Relaxed structures from a DFT study of Ru(C2H5)Cp adsorbed on Ru(0001)

They can include metastable forms and reference structures, such as a clean host or a free molecule. Learned potentials proposed many of the starting structures, and made any amorphous part.

A slab (C7H10Ru65), relaxed in rev-vdW-DF2 with the first 32 atoms held:
82
Lattice="10.8425 0 0 -5.4212 9.3898 0 0 0 25" pbc="T T F"
Ru 0 1.565 6
Ru 2.711 1.565 6
Ru 5.421 1.565 6
Ru 8.132 1.565 6
Ru -1.355 3.912 6
Ru 1.355 3.912 6
Ru 4.066 3.912 6
Ru 6.777 3.912 6
Ru -2.711 6.26 6
Ru 0 6.26 6
Ru 2.711 6.26 6
Ru 5.421 6.26 6
Ru -4.066 8.607 6
Ru -1.355 8.607 6
Ru 1.355 8.607 6
Ru 4.066 8.607 6
Ru 1.355 0.783 8.138
Ru 4.066 0.783 8.138
Ru 6.777 0.783 8.138
Ru 9.487 0.783 8.138
Ru 0 3.13 8.138
Ru 2.711 3.13 8.138
Ru 5.421 3.13 8.138
Ru 8.132 3.13 8.138
Ru -1.355 5.477 8.138
Ru 1.355 5.477 8.138
Ru 4.066 5.477 8.138
Ru 6.777 5.477 8.138
Ru -2.711 7.825 8.138
Ru 0 7.825 8.138
Ru 2.711 7.825 8.138
Ru 5.421 7.825 8.138
Ru 0.007 1.56 10.282
Ru 2.719 1.56 10.27
Ru 5.428 1.556 10.26
Ru 8.137 1.558 10.269
Ru -1.351 3.906 10.263
Ru 1.362 3.909 10.269
Ru 4.069 3.913 10.265
Ru 6.783 3.911 10.264
Ru -2.707 6.264 10.259
Ru 0.005 6.25 10.276
Ru 2.718 6.264 10.263
Ru 5.427 6.254 10.263
Ru -4.062 8.607 10.277
Ru -1.34 8.593 10.279
Ru 1.349 8.599 10.274
Ru 4.077 8.61 10.277
Ru 1.373 0.777 12.329
Ru 4.052 0.802 12.322
Ru 6.802 0.806 12.331
Ru 9.479 0.774 12.332
Ru 2.73 3.128 12.324
Ru 5.422 3.124 12.327
Ru 8.112 3.123 12.325
Ru 4.051 5.479 12.331
Ru 6.794 5.474 12.329
Ru -2.743 7.836 12.334
Ru 2.759 7.841 12.327
Ru 5.421 7.812 12.331
Ru 0.002 3.137 12.363
Ru -1.474 5.428 12.355
Ru 1.474 5.44 12.36
Ru -0.002 7.828 12.477
H 0.299 8.863 13.897
Ru -0.023 5.913 14.333
H 0.079 2.755 14.619
C 0.078 7.979 14.75
C 0.026 3.725 15.136
H -2.048 8.283 15.206
H 1.047 8.129 15.257
H -2.185 4.058 15.358
H 4.397 0.31 15.522
H 2.192 4.223 15.48
C -1.17 4.371 15.59
C -1.057 8.595 15.569
C 1.146 4.458 15.656
C -0.794 5.461 16.422
C 0.639 5.515 16.462
H -0.968 8.312 16.629
H -1.481 6.132 16.928
H 1.239 6.243 17.002

A slab (C7H10Ru65), relaxed in rev-vdW-DF2 with the first 32 atoms held:
82
Lattice="10.8425 0 0 -5.4212 9.3898 0 0 0 25" pbc="T T F"
Ru 0 1.565 6
Ru 2.711 1.565 6
Ru 5.421 1.565 6
Ru 8.132 1.565 6
Ru -1.355 3.912 6
Ru 1.355 3.912 6
Ru 4.066 3.912 6
Ru 6.777 3.912 6
Ru -2.711 6.26 6
Ru 0 6.26 6
Ru 2.711 6.26 6
Ru 5.421 6.26 6
Ru -4.066 8.607 6
Ru -1.355 8.607 6
Ru 1.355 8.607 6
Ru 4.066 8.607 6
Ru 1.355 0.783 8.138
Ru 4.066 0.783 8.138
Ru 6.777 0.783 8.138
Ru 9.487 0.783 8.138
Ru 0 3.13 8.138
Ru 2.711 3.13 8.138
Ru 5.421 3.13 8.138
Ru 8.132 3.13 8.138
Ru -1.355 5.477 8.138
Ru 1.355 5.477 8.138
Ru 4.066 5.477 8.138
Ru 6.777 5.477 8.138
Ru -2.711 7.825 8.138
Ru 0 7.825 8.138
Ru 2.711 7.825 8.138
Ru 5.421 7.825 8.138
Ru 0.008 1.568 10.262
Ru 2.718 1.556 10.276
Ru 5.432 1.571 10.259
Ru 8.139 1.559 10.263
Ru -1.352 3.912 10.276
Ru 1.372 3.902 10.277
Ru 4.063 3.901 10.277
Ru 6.787 3.914 10.277
Ru -2.705 6.254 10.281
Ru 0.009 6.254 10.268
Ru 2.718 6.252 10.26
Ru 5.427 6.255 10.27
Ru -4.063 8.605 10.267
Ru -1.35 8.601 10.264
Ru 1.361 8.607 10.264
Ru 4.074 8.608 10.265
Ru 4.187 0.741 12.349
Ru 6.764 0.782 12.329
Ru 9.508 0.782 12.33
Ru -0.043 3.142 12.328
Ru 5.46 3.144 12.332
Ru 8.133 3.117 12.331
Ru -1.337 5.471 12.329
Ru 1.339 5.5 12.328
Ru 4.091 5.501 12.324
Ru 6.769 5.471 12.331
Ru 0.016 7.821 12.323
Ru 2.714 7.82 12.327
Ru 5.401 7.821 12.327
Ru 1.244 0.738 12.368
Ru -2.71 7.831 12.358
Ru 2.717 3.134 12.475
H 2.399 4.183 13.879
Ru 2.767 1.233 14.337
C 2.609 3.298 14.741
H -2.846 7.49 14.655
H 1.626 3.433 15.225
H 4.718 3.668 15.22
C -2.747 8.455 15.172
H -0.522 8.725 15.319
C 3.714 3.937 15.582
H 3.641 5.04 15.56
H -4.887 9.02 15.578
C -1.52 9.07 15.577
C -3.829 9.225 15.718
C 3.585 0.794 16.406
C 2.156 0.885 16.495
H 3.628 3.628 16.636
H 4.307 1.454 16.877
H 1.595 1.638 17.043

A slab (C7H10Ru65), relaxed in rev-vdW-DF2 with the first 32 atoms held:
82
Lattice="10.8425 0 0 -5.4212 9.3898 0 0 0 25" pbc="T T F"
Ru 0 1.565 6
Ru 2.711 1.565 6
Ru 5.421 1.565 6
Ru 8.132 1.565 6
Ru -1.355 3.912 6
Ru 1.355 3.912 6
Ru 4.066 3.912 6
Ru 6.777 3.912 6
Ru -2.711 6.26 6
Ru 0 6.26 6
Ru 2.711 6.26 6
Ru 5.421 6.26 6
Ru -4.066 8.607 6
Ru -1.355 8.607 6
Ru 1.355 8.607 6
Ru 4.066 8.607 6
Ru 1.355 0.783 8.138
Ru 4.066 0.783 8.138
Ru 6.777 0.783 8.138
Ru 9.487 0.783 8.138
Ru 0 3.13 8.138
Ru 2.711 3.13 8.138
Ru 5.421 3.13 8.138
Ru 8.132 3.13 8.138
Ru -1.355 5.477 8.138
Ru 1.355 5.477 8.138
Ru 4.066 5.477 8.138
Ru 6.777 5.477 8.138
Ru -2.711 7.825 8.138
Ru 0 7.825 8.138
Ru 2.711 7.825 8.138
Ru 5.421 7.825 8.138
Ru 0.006 1.56 10.269
Ru 2.719 1.56 10.268
Ru 5.425 1.565 10.274
Ru 8.126 1.56 10.281
Ru -1.342 3.909 10.277
Ru 1.36 3.909 10.279
Ru 4.071 3.909 10.264
Ru 6.792 3.909 10.256
Ru -2.705 6.258 10.261
Ru 0.01 6.25 10.276
Ru 2.717 6.259 10.268
Ru 5.43 6.254 10.263
Ru -4.054 8.605 10.264
Ru -1.344 8.601 10.259
Ru 1.361 8.616 10.278
Ru 4.069 8.606 10.259
Ru 1.345 0.763 12.328
Ru 9.521 0.787 12.321
Ru -0.006 3.119 12.331
Ru 8.164 3.157 12.334
Ru -1.358 5.48 12.329
Ru 1.362 5.489 12.331
Ru 4.075 5.496 12.325
Ru 6.771 5.467 12.328
Ru -2.7 7.838 12.329
Ru -0.011 7.775 12.329
Ru 2.722 7.793 12.328
Ru 5.426 7.823 12.326
Ru 3.976 0.694 12.366
Ru 2.723 3.12 12.361
Ru 5.451 3.262 12.353
Ru 6.782 0.784 12.469
H 7.531 0.005 13.886
Ru 5.141 1.78 14.33
H 2.331 3.182 14.641
C 6.873 0.64 14.739
H 8.224 2.31 15.189
C 3.217 2.786 15.159
H 1.088 9.117 15.242
H 4.559 4.581 15.311
H 8.906 0.706 15.534
H 2.638 0.649 15.566
C 7.977 1.304 15.562
C 4.36 3.544 15.57
C 3.343 1.464 15.708
C 5.165 2.715 16.4
C 4.534 1.429 16.486
H 7.676 1.387 16.619
H 6.095 3.012 16.875
H 4.905 0.569 17.037

A slab (C7H10Ru65), relaxed in rev-vdW-DF2 with the first 32 atoms held:
82
Lattice="10.8425 0 0 -5.4212 9.3898 0 0 0 25" pbc="T T F"
Ru 0 1.565 6
Ru 2.711 1.565 6
Ru 5.421 1.565 6
Ru 8.132 1.565 6
Ru -1.355 3.912 6
Ru 1.355 3.912 6
Ru 4.066 3.912 6
Ru 6.777 3.912 6
Ru -2.711 6.26 6
Ru 0 6.26 6
Ru 2.711 6.26 6
Ru 5.421 6.26 6
Ru -4.066 8.607 6
Ru -1.355 8.607 6
Ru 1.355 8.607 6
Ru 4.066 8.607 6
Ru 1.355 0.783 8.138
Ru 4.066 0.783 8.138
Ru 6.777 0.783 8.138
Ru 9.487 0.783 8.138
Ru 0 3.13 8.138
Ru 2.711 3.13 8.138
Ru 5.421 3.13 8.138
Ru 8.132 3.13 8.138
Ru -1.355 5.477 8.138
Ru 1.355 5.477 8.138
Ru 4.066 5.477 8.138
Ru 6.777 5.477 8.138
Ru -2.711 7.825 8.138
Ru 0 7.825 8.138
Ru 2.711 7.825 8.138
Ru 5.421 7.825 8.138
Ru 2.712 1.569 10.246
Ru 0.009 6.229 10.227
Ru -0.002 1.565 10.274
Ru 5.414 1.558 10.296
Ru 8.138 1.569 10.272
Ru -1.358 3.908 10.259
Ru 1.369 3.912 10.262
Ru 4.074 3.91 10.266
Ru 6.784 3.901 10.27
Ru -2.698 6.266 10.265
Ru 2.717 6.257 10.272
Ru 5.425 6.256 10.269
Ru -4.039 8.608 10.274
Ru -1.349 8.609 10.266
Ru 1.36 8.612 10.276
Ru 4.071 8.608 10.266
Ru 1.33 0.817 12.317
Ru 9.509 0.788 12.317
Ru 0.014 3.135 12.317
Ru 2.726 3.109 12.332
Ru 8.152 3.126 12.323
Ru 5.415 3.167 12.337
Ru 1.36 5.498 12.318
Ru 4.065 5.481 12.327
Ru 0.117 7.745 12.332
Ru 2.743 7.803 12.325
Ru 5.386 7.857 12.31
Ru 4.022 0.896 12.394
Ru -1.329 5.501 12.38
Ru 6.752 5.46 12.367
Ru -2.763 7.849 12.425
Ru 6.803 0.81 12.451
H 7.355 1.16 14.221
C -3.015 6.373 14.187
H 6.952 5.641 14.311
Ru -0.472 8.976 14.251
C -1.649 5.942 14.535
C -3.205 7.74 14.643
H -4.191 8.169 14.835
C 6.653 0.518 14.916
H -1.475 4.934 14.931
H 2.596 8.206 15.096
C -1.057 7.072 15.283
C -2.034 8.118 15.44
H 6.211 1.328 15.532
C 2.171 9.009 15.72
H -0.202 6.913 15.944
H 8.437 0.2 16.133
H -2.114 8.805 16.29
H 1.646 8.539 16.566

A slab (C7H10Ru65), relaxed in rev-vdW-DF2 with the first 32 atoms held:
82
Lattice="10.8425 0 0 -5.4212 9.3898 0 0 0 25" pbc="T T F"
Ru 0 1.565 6
Ru 2.711 1.565 6
Ru 5.421 1.565 6
Ru 8.132 1.565 6
Ru -1.355 3.912 6
Ru 1.355 3.912 6
Ru 4.066 3.912 6
Ru 6.777 3.912 6
Ru -2.711 6.26 6
Ru 0 6.26 6
Ru 2.711 6.26 6
Ru 5.421 6.26 6
Ru -4.066 8.607 6
Ru -1.355 8.607 6
Ru 1.355 8.607 6
Ru 4.066 8.607 6
Ru 1.355 0.783 8.138
Ru 4.066 0.783 8.138
Ru 6.777 0.783 8.138
Ru 9.487 0.783 8.138
Ru 0 3.13 8.138
Ru 2.711 3.13 8.138
Ru 5.421 3.13 8.138
Ru 8.132 3.13 8.138
Ru -1.355 5.477 8.138
Ru 1.355 5.477 8.138
Ru 4.066 5.477 8.138
Ru 6.777 5.477 8.138
Ru -2.711 7.825 8.138
Ru 0 7.825 8.138
Ru 2.711 7.825 8.138
Ru 5.421 7.825 8.138
Ru -1.351 3.887 10.241
Ru -4.078 8.613 10.243
Ru 0.015 1.565 10.255
Ru 2.719 1.565 10.273
Ru 5.433 1.568 10.266
Ru 8.135 1.555 10.281
Ru 1.365 3.911 10.273
Ru 4.082 3.914 10.263
Ru 6.788 3.926 10.28
Ru -2.689 6.264 10.288
Ru 0.011 6.266 10.263
Ru 2.724 6.258 10.266
Ru 5.447 6.255 10.281
Ru -1.335 8.61 10.26
Ru 1.345 8.595 10.289
Ru 4.069 8.604 10.28
Ru 1.365 0.773 12.325
Ru 4.061 0.812 12.326
Ru 6.804 0.803 12.327
Ru 9.504 0.793 12.329
Ru -0.004 3.135 12.324
Ru 2.728 3.138 12.329
Ru 5.42 3.116 12.328
Ru 8.142 3.094 12.324
Ru -1.231 5.34 12.332
Ru 1.373 5.461 12.323
Ru 4.056 5.476 12.323
Ru 2.742 7.828 12.322
Ru 5.4 7.843 12.327
Ru -2.75 8 12.332
Ru 6.762 5.467 12.469
Ru 0.003 7.826 12.547
H 6.154 5.031 14.171
Ru -2.281 6.516 14.169
C 0.47 7.273 14.688
C -0.251 8.528 14.687
H 5.664 0.111 14.784
H 1.56 7.208 14.777
C 6.856 5.624 14.924
H 5.569 7.384 15.085
C -0.382 6.301 15.407
C -1.523 8.279 15.403
H 7.207 4.767 15.529
H -2.233 9.07 15.645
H -0.052 5.292 15.653
C 5.914 6.537 15.702
H 5.016 5.991 16.043
C -1.443 7.008 16.065
H 6.411 6.954 16.592
H -2.051 6.655 16.897
